Relaxed crystal structures

InGeTe3 (R-3), relaxed in PBEsol:
{"group": "R-3", "cell": {"a": 7.107, "c": 21.205}, "sites": [["In", "6c", 0, 0, 0.3338], ["Ge", "6c", 0, 0, 0.057], ["Te", "18f", 0.3509, 0.002, 0.09]]}

SrSnGeO5 (P-1), relaxed in r2SCAN:
{"group": "P-1", "cell": {"a": 5.841, "b": 5.771, "c": 7.324, "alpha": 102.62, "beta": 104.7, "gamma": 106.89}, "sites": [["Sr", "2i", 0.6701, 0.3403, 0.2353], ["Sn", "1a", 0, 0, 0], ["Sn", "1b", 0, 0, 0.5], ["Ge", "2i", 0.3175, 0.6882, 0.2571], ["O", "2i", 0.9159, 0.0694, 0.2448], ["O", "2i", 0.8891, 0.3091, 0.6042], ["O", "2i", 0.6844, 0.0938, 0.8792], ["O", "2i", 0.758, 0.6103, 0.9215], ["O", "2i", 0.3774, 0.2543, 0.5798]]}
